Relaxed structures from a DFT study of the reaction O-H* + SiMe3(NMe2) → O-SiMe3* + HNMe2 (first ligand exchange) on hydroxylated hexagonal La2O3(0001), with 10.0 OH per nm²

They can include metastable forms and reference structures, such as a clean host or a free molecule. Learned potentials proposed many of the starting structures, and made any amorphous part.

A slab (C5H27La36NO60Si), relaxed in r2SCAN+rVV10 with the first 45 atoms held:
130
Lattice="11.7859 0 0 -5.893 10.2069 0 0 0 30" pbc="T T F"
O 1.963 1.134 6
O 5.891 1.134 6
O 9.82 1.134 6
O -0.001 4.536 6
O 3.927 4.536 6
O 7.856 4.536 6
O -1.966 7.938 6
O 1.963 7.938 6
O 5.891 7.938 6
La -0.001 2.267 6.603
La 3.928 2.267 6.603
La 7.856 2.267 6.603
La -1.965 5.67 6.603
La 1.963 5.67 6.603
La 5.892 5.67 6.603
La -3.93 9.072 6.603
La -0.001 9.072 6.603
La 3.928 9.072 6.603
O 3.926 0 8.106
O 7.855 0 8.106
O 11.784 0 8.106
O 1.962 3.402 8.106
O 5.891 3.402 8.106
O 9.82 3.402 8.106
O -0.002 6.805 8.106
O 3.926 6.805 8.106
O 7.855 6.805 8.106
La 1.96 1.131 9.585
La 5.888 1.131 9.585
La 9.817 1.131 9.585
La -0.005 4.533 9.585
La 3.924 4.533 9.585
La 7.853 4.533 9.585
La -1.969 7.936 9.585
La 1.96 7.936 9.585
La 5.888 7.936 9.585
O -0.004 2.265 10.241
O 3.924 2.265 10.241
O 7.853 2.265 10.241
O -1.968 5.668 10.241
O 1.96 5.668 10.241
O 5.889 5.668 10.241
O -3.933 9.07 10.241
O -0.004 9.07 10.241
O 3.924 9.07 10.241
O 5.879 1.051 12.012
O 1.89 1.15 12.033
O 9.89 1.187 12.049
O 5.884 7.935 11.964
O 3.968 4.569 12.115
O 7.776 4.574 12.078
O -1.907 7.877 12.123
O 1.947 7.91 12.126
O -0.001 4.557 12.259
La 3.899 2.208 12.679
La 7.848 2.224 12.691
La -2.065 5.629 12.748
La 2.039 5.648 12.749
La 5.884 5.781 12.735
La -3.956 9.069 12.743
La 0.005 9.076 12.66
La 3.989 9.121 12.747
La 0.007 2.245 12.805
O 5.819 2.782 14.22
O 6.065 9.865 14.245
O 2.448 3.146 14.313
O -4.037 7.128 14.308
O 4.046 7.316 14.322
O 3.638 0.119 14.416
O 8.137 0.275 14.398
O 9.155 3.274 14.359
H 5.876 3.659 14.68
O 0.067 8.671 14.993
O 1.757 5.793 15.136
O -1.648 5.863 15.109
O 5.839 5.197 15.233
O -0.137 2.337 15.357
La 1.89 1.254 15.701
La 5.894 7.821 15.735
La 5.886 0.781 15.769
La 8.061 4.757 15.813
La 9.582 1.436 15.889
La 3.674 4.535 15.86
La -1.976 8.019 15.895
La 2.118 7.987 15.912
La 0.011 4.622 16.149
O 4.123 2.214 16.745
O 7.363 2.541 16.734
O 4.323 9.429 16.748
O -4.071 9.387 16.929
O 3.913 6.578 17.228
O 1.829 3.566 17.35
O -3.843 6.7 17.349
O 0.1 6.872 17.282
O -1.942 3.693 17.387
O 1.687 9.943 17.397
H -4.04 8.721 17.628
H 3.887 9.378 17.607
O -1.112 9.638 17.561
H 3.982 2.188 17.696
H 7.472 2.297 17.66
H -1.908 10.031 17.931
H 0.957 9.793 18.014
H -0.037 7.359 18.1
H -0.175 1.944 18.185
H 2.075 3.205 18.217
H 3.895 6.654 18.186
H -2.105 3.669 18.333
H 8.031 6.492 18.283
H 0.341 0.415 18.906
C -0.153 1.367 19.115
H 10.6 1.144 19.401
H 0.251 4.661 19.527
H 4.104 1.279 19.634
H 2.576 0.396 19.721
N 2.405 2.47 20.04
H 4.145 3.643 19.99
C 3.144 1.219 20.161
H 2.662 4.533 20.341
Si 0.693 2.385 20.43
C 0.014 4.123 20.449
C 3.189 3.597 20.526
H -1.075 4.092 20.547
H 3.37 0.958 21.207
H 0.393 4.707 21.291
H 3.421 3.531 21.601
H 0.788 0.555 22.12
C 0.441 1.59 22.109
H -0.618 1.581 22.381
H 0.977 2.13 22.894

A slab (C5H27La36NO60Si), relaxed in r2SCAN+rVV10 with the first 45 atoms held:
130
Lattice="11.7859 0 0 -5.893 10.2069 0 0 0 30" pbc="T T F"
O 1.963 1.134 6
O 5.891 1.134 6
O 9.82 1.134 6
O -0.001 4.536 6
O 3.927 4.536 6
O 7.856 4.536 6
O -1.966 7.938 6
O 1.963 7.938 6
O 5.891 7.938 6
La -0.001 2.267 6.603
La 3.928 2.267 6.603
La 7.856 2.267 6.603
La -1.965 5.67 6.603
La 1.963 5.67 6.603
La 5.892 5.67 6.603
La -3.93 9.072 6.603
La -0.001 9.072 6.603
La 3.928 9.072 6.603
O 3.926 0 8.106
O 7.855 0 8.106
O 11.784 0 8.106
O 1.962 3.402 8.106
O 5.891 3.402 8.106
O 9.82 3.402 8.106
O -0.002 6.805 8.106
O 3.926 6.805 8.106
O 7.855 6.805 8.106
La 1.96 1.131 9.585
La 5.888 1.131 9.585
La 9.817 1.131 9.585
La -0.005 4.533 9.585
La 3.924 4.533 9.585
La 7.853 4.533 9.585
La -1.969 7.936 9.585
La 1.96 7.936 9.585
La 5.888 7.936 9.585
O -0.004 2.265 10.241
O 3.924 2.265 10.241
O 7.853 2.265 10.241
O -1.968 5.668 10.241
O 1.96 5.668 10.241
O 5.889 5.668 10.241
O -3.933 9.07 10.241
O -0.004 9.07 10.241
O 3.924 9.07 10.241
O 5.881 1.047 12.011
O 1.893 1.152 12.038
O 9.889 1.184 12.047
O 5.883 7.937 11.964
O 3.973 4.569 12.108
O 7.775 4.576 12.079
O -1.912 7.878 12.123
O 1.946 7.906 12.129
O -0.002 4.561 12.261
La 3.906 2.21 12.674
La 7.848 2.224 12.687
La -2.068 5.63 12.749
La 5.885 5.785 12.738
La -3.959 9.069 12.745
La 0.004 9.072 12.663
La 3.987 9.118 12.746
La 0.004 2.249 12.794
La 2.043 5.643 12.752
O 5.835 2.773 14.216
O 2.466 3.167 14.307
O -4.049 7.133 14.311
O 4.043 7.318 14.333
O 6.054 9.86 14.252
O 3.643 0.12 14.414
O 8.14 0.264 14.397
O 9.156 3.279 14.351
H 5.872 3.65 14.677
O 0.06 8.661 14.999
O 1.75 5.792 15.14
O -1.666 5.869 15.116
O 5.833 5.189 15.231
O -0.132 2.347 15.324
La 1.905 1.278 15.685
La 5.893 7.835 15.747
La 5.896 0.774 15.767
La 8.054 4.748 15.809
La 9.6 1.429 15.873
La 3.674 4.543 15.873
La -1.99 8.021 15.91
La 2.114 7.982 15.91
La -0.003 4.617 16.136
O 4.15 2.213 16.728
O 7.386 2.527 16.742
O 4.363 9.466 16.811
O -4.07 9.415 16.923
O 3.907 6.596 17.229
O 1.843 3.518 17.314
O -3.85 6.681 17.335
O 0.1 6.852 17.296
O -1.908 3.643 17.398
O 1.699 9.93 17.397
H 3.846 9.402 17.624
O -1.094 9.627 17.57
H 3.963 2.245 17.67
H 7.478 2.241 17.657
H -4.061 8.857 17.707
H 0.965 9.778 18.01
H -1.854 10.065 17.965
H -0.035 7.351 18.108
H 1.772 3.234 18.245
H 3.918 6.682 18.186
H 9.537 3.676 18.295
H 7.996 6.555 18.286
H 0.536 0.954 18.753
H -0.562 2.258 19.207
H 2.811 1.029 19.343
H 2.323 5.428 19.281
H -0.605 4.862 19.432
C 0.252 1.631 19.57
N 1.393 2.452 19.953
C 2.569 1.643 20.221
C 2.512 5.136 20.318
H -0.119 1.002 20.394
H 3.434 2.273 20.44
H 3.52 4.717 20.374
C -0.485 4.648 20.498
H -1.299 3.993 20.818
Si 1.195 3.931 20.868
H 2.495 6.036 20.938
H -0.596 5.595 21.033
H 2.43 0.953 21.067
C 1.361 3.6 22.706
H 2.344 3.192 22.954
H 0.61 2.885 23.05
H 1.234 4.518 23.285

A slab (C5H27La36NO60Si), relaxed in r2SCAN+rVV10 with the first 45 atoms held:
130
Lattice="11.7859 0 0 -5.893 10.2069 0 0 0 30" pbc="T T F"
O 1.963 1.134 6
O 5.891 1.134 6
O 9.82 1.134 6
O -0.001 4.536 6
O 3.927 4.536 6
O 7.856 4.536 6
O -1.966 7.938 6
O 1.963 7.938 6
O 5.891 7.938 6
La -0.001 2.267 6.603
La 3.928 2.267 6.603
La 7.856 2.267 6.603
La -1.965 5.67 6.603
La 1.963 5.67 6.603
La 5.892 5.67 6.603
La -3.93 9.072 6.603
La -0.001 9.072 6.603
La 3.928 9.072 6.603
O 3.926 0 8.106
O 7.855 0 8.106
O 11.784 0 8.106
O 1.962 3.402 8.106
O 5.891 3.402 8.106
O 9.82 3.402 8.106
O -0.002 6.805 8.106
O 3.926 6.805 8.106
O 7.855 6.805 8.106
La 1.96 1.131 9.585
La 5.888 1.131 9.585
La 9.817 1.131 9.585
La -0.005 4.533 9.585
La 3.924 4.533 9.585
La 7.853 4.533 9.585
La -1.969 7.936 9.585
La 1.96 7.936 9.585
La 5.888 7.936 9.585
O -0.004 2.265 10.241
O 3.924 2.265 10.241
O 7.853 2.265 10.241
O -1.968 5.668 10.241
O 1.96 5.668 10.241
O 5.889 5.668 10.241
O -3.933 9.07 10.241
O -0.004 9.07 10.241
O 3.924 9.07 10.241
O 5.884 1.046 12.009
O 1.892 1.157 12.041
O 9.886 1.182 12.046
O 5.886 7.936 11.962
O 3.978 4.567 12.104
O 7.781 4.576 12.083
O -1.919 7.881 12.129
O 1.939 7.902 12.13
O -0.004 4.564 12.254
La 3.913 2.207 12.673
La 7.849 2.223 12.686
La 2.046 5.641 12.749
La 5.885 5.785 12.738
La -3.968 9.078 12.748
La 0.002 9.071 12.662
La 3.986 9.111 12.745
La 0.001 2.251 12.789
La -2.066 5.63 12.757
O 5.843 2.764 14.222
O 5.991 9.863 14.245
O 2.506 3.178 14.313
O 9.167 3.265 14.349
O -4.044 7.169 14.321
O 4.048 7.265 14.306
O 3.636 0.132 14.42
O 8.139 0.246 14.396
H 5.888 3.642 14.679
O 0.042 8.663 14.997
O 1.736 5.791 15.137
O -1.681 5.855 15.135
O 5.865 5.183 15.233
O -0.095 2.371 15.308
La 1.936 1.314 15.71
La 5.886 7.833 15.742
La 5.903 0.768 15.774
La 9.65 1.408 15.831
La 3.689 4.566 15.844
La 8.066 4.715 15.842
La -2.02 8.024 15.897
La 2.098 7.977 15.897
La -0.001 4.632 16.178
O 4.188 2.251 16.741
O 7.432 2.477 16.74
O 4.307 9.427 16.813
O -4.11 9.407 16.881
O 3.903 6.569 17.244
O 1.827 3.48 17.303
O 7.931 6.672 17.33
O 0.12 6.871 17.299
O -1.885 3.603 17.409
O 1.673 9.885 17.424
H 7.541 2.174 17.649
H 3.738 9.425 17.595
O -1.119 9.621 17.57
H 4.02 2.234 17.688
H -4.085 8.916 17.708
H 0.921 9.724 18.012
H -1.837 10.043 18.05
H -0.044 7.415 18.076
H 2.085 3.485 18.243
H 3.956 6.839 18.164
H 9.624 3.537 18.326
H -3.791 6.568 18.283
H 2.319 0.847 18.975
H 4.319 4.584 19.192
H 2.163 5.726 19.243
H -0.148 2.625 19.352
C 2.602 0.911 20.03
H 4.504 3.024 20.007
H 3.692 0.879 20.101
N 2.558 3.831 20.063
C 4.003 3.992 20.062
H 0.798 4.984 20.058
C 1.878 5.12 20.11
C 0.012 2.453 20.421
H 2.226 0.006 20.516
H -0.43 1.487 20.676
Si 1.837 2.428 20.809
H -0.531 3.219 20.979
H 4.369 4.511 20.961
H 2.117 5.686 21.023
C 2.119 2.393 22.66
H 3.185 2.351 22.898
H 1.645 1.523 23.121
H 1.709 3.285 23.14

A slab (C5H27La36NO60Si), relaxed in r2SCAN+rVV10 with the first 45 atoms held:
130
Lattice="11.7859 0 0 -5.893 10.2069 0 0 0 30" pbc="T T F"
O 1.963 1.134 6
O 5.892 1.134 6
O 9.82 1.134 6
O -0.001 4.536 6
O 3.927 4.536 6
O 7.856 4.536 6
O -1.966 7.938 6
O 1.963 7.938 6
O 5.892 7.938 6
La -0.001 2.267 6.603
La 3.928 2.267 6.603
La 7.856 2.267 6.603
La -1.965 5.67 6.603
La 1.963 5.67 6.603
La 5.892 5.67 6.603
La -3.93 9.072 6.603
La -0.001 9.072 6.603
La 3.928 9.072 6.603
O 3.926 0 8.106
O 7.855 0 8.106
O 11.784 0 8.106
O 1.962 3.402 8.106
O 5.891 3.402 8.106
O 9.82 3.402 8.106
O -0.002 6.805 8.106
O 3.926 6.805 8.106
O 7.855 6.805 8.106
La 1.96 1.131 9.585
La 5.888 1.131 9.585
La 9.817 1.131 9.585
La -0.005 4.533 9.585
La 3.924 4.533 9.585
La 7.853 4.533 9.585
La -1.969 7.936 9.585
La 1.96 7.936 9.585
La 5.888 7.936 9.585
O -0.004 2.265 10.241
O 3.924 2.265 10.241
O 7.853 2.265 10.241
O -1.968 5.668 10.241
O 1.96 5.668 10.241
O 5.889 5.668 10.241
O -3.933 9.07 10.241
O -0.004 9.07 10.241
O 3.924 9.07 10.241
O 5.88 1.045 12.012
O 1.89 1.161 12.044
O 9.892 1.18 12.047
O 5.882 7.941 11.96
O 3.974 4.565 12.108
O 7.777 4.568 12.081
O -1.914 7.879 12.119
O 1.943 7.903 12.132
O 0 4.565 12.257
La 3.909 2.211 12.68
La 7.85 2.218 12.686
La 5.889 5.788 12.739
La -3.961 9.072 12.74
La 0 9.07 12.66
La 3.986 9.111 12.744
La -0.001 2.257 12.794
La -2.072 5.632 12.754
La 2.047 5.643 12.754
O 5.85 2.758 14.222
O 2.499 3.167 14.338
O 9.177 3.252 14.342
O -4.052 7.125 14.264
O 4.048 7.29 14.312
O 6.042 9.856 14.268
O 3.634 0.117 14.417
O 8.147 0.237 14.402
H 5.875 3.636 14.681
O 0.048 8.654 14.993
O -1.67 5.845 15.125
O 1.743 5.787 15.145
O 5.838 5.176 15.243
O -0.099 2.365 15.327
La 1.919 1.272 15.697
La 5.906 7.829 15.739
La 5.9 0.757 15.772
La 8.056 4.71 15.824
La 9.637 1.414 15.852
La 3.686 4.551 15.877
La -2.007 8.005 15.909
La 2.114 7.983 15.883
La -0.003 4.629 16.173
O 4.153 2.217 16.73
O 7.408 2.481 16.739
O 4.347 9.444 16.812
O -4.085 9.419 16.935
O 3.888 6.6 17.217
O 7.91 6.678 17.234
O 0.049 6.868 17.296
O 1.834 3.53 17.402
O -1.902 3.608 17.392
O 1.676 9.881 17.412
H 3.805 9.395 17.61
O -1.129 9.628 17.58
H 4.063 2.211 17.688
H 7.519 2.204 17.655
H -4.068 8.886 17.735
H -1.903 10.063 17.95
H 0.943 9.734 18.026
H -0.045 7.411 18.085
H 3.887 6.744 18.166
H 7.911 6.65 18.21
H 9.636 3.598 18.319
H 1.938 3.424 18.351
H 5.912 5.117 18.381
H 5.465 8.19 19.174
C 5.822 4.85 19.438
H 6.404 3.942 19.615
H 4.774 4.604 19.634
H -1.944 5.778 19.573
H -2.385 8.174 19.641
H 8.596 4.647 20.126
N -3.772 6.666 20.117
H -3.975 8.76 20.148
C 5.318 7.792 20.183
C -2.758 5.637 20.294
H 4.257 7.547 20.291
C -3.219 7.995 20.332
Si 6.36 6.279 20.521
H 5.526 8.597 20.892
H -2.326 5.647 21.306
H -2.837 8.133 21.355
C 6.185 5.782 22.319
H 6.793 4.903 22.547
H 5.149 5.534 22.568
H 6.501 6.587 22.987

A slab (C3H20La36O60Si), relaxed in r2SCAN+rVV10 with the first 45 atoms held:
120
Lattice="11.7859 0 0 -5.893 10.2069 0 0 0 30" pbc="T T F"
O 1.963 1.134 6
O 5.891 1.134 6
O 9.82 1.134 6
O -0.001 4.536 6
O 3.927 4.536 6
O 7.856 4.536 6
O -1.966 7.938 6
O 1.963 7.938 6
O 5.891 7.938 6
La -0.001 2.267 6.603
La 3.928 2.267 6.603
La 7.856 2.267 6.603
La -1.965 5.67 6.603
La 1.963 5.67 6.603
La 5.892 5.67 6.603
La -3.93 9.072 6.603
La -0.001 9.072 6.603
La 3.928 9.072 6.603
O 3.926 0 8.106
O 7.855 0 8.106
O 11.784 0 8.106
O 1.962 3.402 8.106
O 5.891 3.402 8.106
O 9.82 3.402 8.106
O -0.002 6.805 8.106
O 3.926 6.805 8.106
O 7.855 6.805 8.106
La 1.96 1.131 9.585
La 5.888 1.131 9.585
La 9.817 1.131 9.585
La -0.005 4.533 9.585
La 3.924 4.533 9.585
La 7.853 4.533 9.585
La -1.969 7.936 9.585
La 1.96 7.936 9.585
La 5.888 7.936 9.585
O -0.004 2.265 10.241
O 3.924 2.265 10.241
O 7.853 2.265 10.241
O -1.968 5.668 10.241
O 1.96 5.668 10.241
O 5.889 5.668 10.241
O -3.933 9.07 10.241
O -0.004 9.07 10.241
O 3.924 9.07 10.241
O 5.882 1.047 12.015
O 1.89 1.162 12.042
O 9.886 1.178 12.043
O 5.885 7.931 11.959
O 3.978 4.57 12.102
O 7.785 4.575 12.079
O -1.915 7.883 12.116
O 1.94 7.902 12.13
O -0.005 4.564 12.266
La 3.909 2.216 12.675
La 7.853 2.223 12.685
La 5.891 5.781 12.735
La -3.962 9.075 12.745
La 0 9.069 12.663
La 3.987 9.109 12.746
La -0.005 2.248 12.793
La -2.068 5.639 12.759
La 2.045 5.641 12.752
O 5.85 2.788 14.202
O 6.011 9.851 14.23
O 2.492 3.2 14.321
O 9.181 3.268 14.344
O -4.048 7.141 14.289
O 4.044 7.28 14.325
O 3.637 0.151 14.409
O 8.142 0.242 14.397
H 5.879 3.652 14.683
O 0.033 8.663 15.002
O 1.733 5.806 15.139
O -1.68 5.858 15.142
O -0.094 2.35 15.319
O 5.851 5.199 15.256
La 1.945 1.308 15.692
La 5.902 7.833 15.729
La 5.899 0.775 15.756
La 8.064 4.718 15.826
La 9.634 1.41 15.853
La 3.688 4.592 15.862
La 2.101 7.994 15.9
La -1.996 8.011 15.958
La -0.002 4.618 16.145
O 4.175 2.267 16.709
O 7.424 2.482 16.705
O 4.356 9.449 16.806
O -4.079 9.394 16.857
O 3.896 6.6 17.252
O 0.077 6.871 17.279
O 1.839 3.525 17.385
O -1.895 3.62 17.391
O 7.945 6.643 17.366
O 1.68 9.908 17.395
H 7.502 2.21 17.626
H 3.838 9.397 17.619
O -1.125 9.677 17.567
H 4.049 2.267 17.663
H -4.183 9.106 17.767
H 0.948 9.757 18.012
H -1.856 10.113 18.012
H 3.871 6.715 18.205
H -0.014 7.259 18.154
H 1.909 3.467 18.341
H 9.664 3.583 18.323
H 5.913 4.805 18.789
Si 7.719 6.503 18.968
H 5.737 8.062 19.002
H 7.463 4.014 19.069
C 6.853 4.878 19.347
H -1.746 5.817 19.522
C 6.614 7.881 19.632
H -1.954 7.556 19.706
H -4.644 8.834 19.743
C -2.435 6.587 19.88
H 6.617 4.782 20.41
H 6.247 7.618 20.629
H -2.555 6.465 20.959

A slab (C3H20La36O60Si), relaxed in r2SCAN+rVV10 with the first 45 atoms held:
120
Lattice="11.7859 0 0 -5.893 10.2069 0 0 0 30" pbc="T T F"
O 1.963 1.134 6
O 5.891 1.134 6
O 9.82 1.134 6
O -0.001 4.536 6
O 3.927 4.536 6
O 7.856 4.536 6
O -1.966 7.938 6
O 1.963 7.938 6
O 5.891 7.938 6
La -0.001 2.267 6.603
La 3.928 2.267 6.603
La 7.856 2.267 6.603
La -1.965 5.67 6.603
La 1.963 5.67 6.603
La 5.892 5.67 6.603
La -3.93 9.072 6.603
La -0.001 9.072 6.603
La 3.928 9.072 6.603
O 3.926 0 8.106
O 7.855 0 8.106
O 11.784 0 8.106
O 1.962 3.402 8.106
O 5.891 3.402 8.106
O 9.82 3.402 8.106
O -0.002 6.805 8.106
O 3.926 6.805 8.106
O 7.855 6.805 8.106
La 1.96 1.131 9.585
La 5.888 1.131 9.585
La 9.817 1.131 9.585
La -0.005 4.533 9.585
La 3.924 4.533 9.585
La 7.853 4.533 9.585
La -1.969 7.936 9.585
La 1.96 7.936 9.585
La 5.888 7.936 9.585
O -0.004 2.265 10.241
O 3.924 2.265 10.241
O 7.853 2.265 10.241
O -1.968 5.668 10.241
O 1.96 5.668 10.241
O 5.889 5.668 10.241
O -3.933 9.07 10.241
O -0.004 9.07 10.241
O 3.924 9.07 10.241
O 5.88 1.051 12.015
O 1.891 1.154 12.036
O 9.894 1.181 12.044
O 5.882 7.933 11.963
O 3.968 4.57 12.109
O 7.778 4.57 12.078
O -1.909 7.879 12.113
O 1.945 7.912 12.128
O -0.003 4.558 12.273
La 3.9 2.215 12.679
La 7.855 2.222 12.688
La -2.071 5.636 12.747
La 2.041 5.649 12.749
La 5.888 5.78 12.736
La -3.954 9.064 12.742
La -0.001 9.076 12.662
La 3.989 9.116 12.746
La 0.003 2.245 12.801
O 5.845 2.793 14.201
O 6.077 9.856 14.246
O 2.446 3.171 14.32
O -4.052 7.101 14.286
O 4.04 7.315 14.33
O 3.636 0.131 14.396
O 8.148 0.266 14.399
O 9.18 3.268 14.355
H 5.864 3.662 14.679
O 0.055 8.68 14.998
O 1.744 5.808 15.134
O -1.658 5.868 15.11
O 5.82 5.194 15.245
O -0.12 2.323 15.363
La 1.905 1.241 15.679
La 5.902 7.816 15.738
La 5.885 0.793 15.756
La 8.053 4.745 15.802
La 9.588 1.429 15.897
La 3.663 4.565 15.873
La -1.965 8.012 15.949
La 2.114 8.003 15.905
La -0.005 4.609 16.1
O 4.101 2.236 16.682
O 7.361 2.546 16.742
O 4.36 9.447 16.773
O -4.066 9.366 16.888
O 3.883 6.599 17.245
O 7.935 6.659 17.332
O 0.058 6.876 17.253
O -1.908 3.656 17.385
O 1.692 9.954 17.375
O 1.836 3.613 17.46
H 4.058 2.238 17.643
H 3.919 9.371 17.628
O -1.121 9.699 17.557
H 7.462 2.289 17.665
H -4.07 8.842 17.696
H 0.975 9.811 18.009
H -1.882 10.105 17.98
H 3.887 6.688 18.202
H -0.002 7.215 18.15
H 9.638 3.672 18.315
H 7.976 6.51 18.281
H 1.136 0.871 18.803
H -0.313 1.875 18.886
Si 1.7 3.303 19.047
C 0.692 1.74 19.301
H -0.136 4.924 19.498
H 3.846 2.092 19.623
H 4.09 3.846 19.579
H 1.432 5.643 19.839
C 3.384 3.057 19.86
C 0.849 4.722 19.93
H 0.583 1.485 20.359
H 3.287 3.087 20.949
H 0.711 4.513 20.995

A slab (C3H20La36O60Si), relaxed in r2SCAN+rVV10 with the first 45 atoms held:
120
Lattice="11.7859 0 0 -5.893 10.2069 0 0 0 30" pbc="T T F"
O 1.963 1.134 6
O 5.891 1.134 6
O 9.82 1.134 6
O -0.001 4.536 6
O 3.927 4.536 6
O 7.856 4.536 6
O -1.966 7.938 6
O 1.963 7.938 6
O 5.891 7.938 6
La -0.001 2.267 6.603
La 3.928 2.267 6.603
La 7.856 2.267 6.603
La -1.965 5.67 6.603
La 1.963 5.67 6.603
La 5.892 5.67 6.603
La -3.93 9.072 6.603
La -0.001 9.072 6.603
La 3.928 9.072 6.603
O 3.926 0 8.106
O 7.855 0 8.106
O 11.784 0 8.106
O 1.962 3.402 8.106
O 5.891 3.402 8.106
O 9.82 3.402 8.106
O -0.002 6.805 8.106
O 3.926 6.805 8.106
O 7.855 6.805 8.106
La 1.96 1.131 9.585
La 5.888 1.131 9.585
La 9.817 1.131 9.585
La -0.005 4.533 9.585
La 3.924 4.533 9.585
La 7.853 4.533 9.585
La -1.969 7.936 9.585
La 1.96 7.936 9.585
La 5.888 7.936 9.585
O -0.004 2.265 10.241
O 3.924 2.265 10.241
O 7.853 2.265 10.241
O -1.968 5.668 10.241
O 1.96 5.668 10.241
O 5.889 5.668 10.241
O -3.933 9.07 10.241
O -0.004 9.07 10.241
O 3.924 9.07 10.241
O 5.882 1.047 12.014
O 1.891 1.163 12.043
O 9.888 1.177 12.044
O 5.886 7.932 11.96
O 3.977 4.571 12.101
O 7.784 4.573 12.08
O -1.918 7.883 12.119
O 1.938 7.901 12.129
O -0.005 4.565 12.263
La 3.911 2.215 12.675
La 7.853 2.222 12.682
La 5.89 5.781 12.736
La -3.965 9.076 12.747
La 0 9.069 12.662
La 3.985 9.108 12.745
La -0.004 2.25 12.791
La -2.07 5.639 12.76
La 2.045 5.641 12.752
O 5.857 2.787 14.203
O 5.998 9.854 14.235
O 2.502 3.196 14.327
O 9.184 3.26 14.341
O -4.048 7.147 14.289
O 4.042 7.271 14.32
O 3.637 0.157 14.41
O 8.144 0.228 14.39
H 5.879 3.653 14.682
O 0.028 8.657 14.999
O -1.687 5.848 15.146
O 1.728 5.803 15.141
O -0.085 2.355 15.318
O 5.855 5.195 15.257
La 5.894 0.77 15.749
La 1.951 1.313 15.703
La 5.897 7.829 15.729
La 9.649 1.4 15.836
La 8.063 4.701 15.83
La 3.687 4.593 15.866
La 2.097 7.992 15.897
La -2.005 8.006 15.953
La -0.005 4.62 16.157
O 4.182 2.268 16.713
O 7.435 2.458 16.707
O -4.088 9.387 16.848
O 4.345 9.441 16.81
O 3.894 6.602 17.251
O 0.071 6.872 17.281
O 1.841 3.532 17.385
O -1.894 3.608 17.39
O 7.946 6.64 17.362
O 1.664 9.901 17.399
H 7.524 2.129 17.609
H 3.824 9.393 17.621
O -1.137 9.676 17.564
H 4.096 2.262 17.671
H -4.169 9.084 17.757
H 0.925 9.739 18.004
H -1.863 10.113 18.017
H 3.867 6.738 18.201
H -0.021 7.258 18.157
H 1.937 3.477 18.339
H 9.635 3.544 18.312
H 5.773 4.93 18.772
H 7.261 4 18.927
Si 7.7 6.474 18.96
H 5.785 8.112 19.034
C 6.739 4.891 19.287
H -1.793 5.677 19.499
C 6.663 7.89 19.65
H -1.944 7.412 19.76
H -4.553 8.819 19.758
C -2.459 6.454 19.886
H 6.543 4.747 20.353
H 6.3 7.635 20.649
H -2.594 6.289 20.958

A slab (C3H20La36O60Si), relaxed in r2SCAN+rVV10 with the first 45 atoms held:
120
Lattice="11.7859 0 0 -5.893 10.2069 0 0 0 30" pbc="T T F"
O 1.963 1.134 6
O 5.892 1.134 6
O 9.82 1.134 6
O -0.001 4.536 6
O 3.927 4.536 6
O 7.856 4.536 6
O -1.966 7.938 6
O 1.963 7.938 6
O 5.892 7.938 6
La -0.001 2.267 6.603
La 3.928 2.267 6.603
La 7.856 2.267 6.603
La -1.965 5.67 6.603
La 1.963 5.67 6.603
La 5.892 5.67 6.603
La -3.93 9.072 6.603
La -0.001 9.072 6.603
La 3.928 9.072 6.603
O 3.926 0 8.106
O 7.855 0 8.106
O 11.784 0 8.106
O 1.962 3.402 8.106
O 5.891 3.402 8.106
O 9.82 3.402 8.106
O -0.002 6.805 8.106
O 3.926 6.805 8.106
O 7.855 6.805 8.106
La 1.96 1.131 9.585
La 5.888 1.131 9.585
La 9.817 1.131 9.585
La -0.005 4.533 9.585
La 3.924 4.533 9.585
La 7.853 4.533 9.585
La -1.969 7.936 9.585
La 1.96 7.936 9.585
La 5.888 7.936 9.585
O -0.004 2.265 10.241
O 3.924 2.265 10.241
O 7.853 2.265 10.241
O -1.968 5.668 10.241
O 1.96 5.668 10.241
O 5.889 5.668 10.241
O -3.933 9.07 10.241
O -0.004 9.07 10.241
O 3.924 9.07 10.241
O 5.881 1.048 12.013
O 1.891 1.16 12.041
O 9.889 1.178 12.044
O 5.885 7.932 11.96
O 3.975 4.57 12.104
O 7.783 4.572 12.078
O -1.914 7.883 12.117
O 1.94 7.905 12.129
O -0.005 4.564 12.264
La 3.907 2.214 12.675
La 7.853 2.222 12.684
La 2.044 5.644 12.749
La 5.891 5.78 12.736
La -3.961 9.072 12.745
La 0 9.072 12.663
La 3.987 9.11 12.745
La -0.002 2.25 12.792
La -2.07 5.64 12.757
O 5.848 2.786 14.203
O 6.024 9.848 14.24
O 2.482 3.189 14.322
O 9.179 3.265 14.345
O -4.047 7.132 14.283
O 4.044 7.28 14.321
O 3.638 0.148 14.408
O 8.143 0.24 14.391
H 5.879 3.651 14.684
O 0.036 8.66 15
O 1.732 5.802 15.136
O -1.679 5.855 15.141
O -0.1 2.345 15.325
O 5.85 5.196 15.257
La 1.936 1.297 15.693
La 5.902 7.826 15.728
La 5.893 0.773 15.754
La 8.063 4.716 15.825
La 9.627 1.407 15.856
La 3.683 4.583 15.859
La 2.102 7.989 15.899
La -1.993 8.007 15.956
La -0.003 4.613 16.142
O 4.166 2.258 16.71
O 7.418 2.479 16.703
O 4.356 9.443 16.802
O -4.074 9.383 16.855
O 3.894 6.595 17.247
O 0.077 6.869 17.278
O 1.839 3.539 17.387
O -1.9 3.622 17.391
O 7.945 6.64 17.366
O 1.681 9.909 17.39
H 7.498 2.208 17.624
H 3.846 9.383 17.619
O -1.124 9.673 17.568
H 4.05 2.257 17.665
H -4.163 9.072 17.76
H 0.951 9.76 18.008
H -1.857 10.111 18.009
H 3.868 6.705 18.201
H -0.013 7.259 18.152
H 1.918 3.495 18.343
H 9.668 3.59 18.325
H 5.91 4.803 18.781
Si 7.718 6.495 18.968
H 5.729 8.041 19.014
H 7.456 4.004 19.066
C 6.849 4.87 19.342
H -1.745 5.805 19.515
C 6.615 7.871 19.635
H -1.953 7.543 19.706
H -4.65 8.829 19.73
C -2.433 6.574 19.877
H 6.609 4.774 20.405
H 6.262 7.614 20.638
H -2.552 6.448 20.957
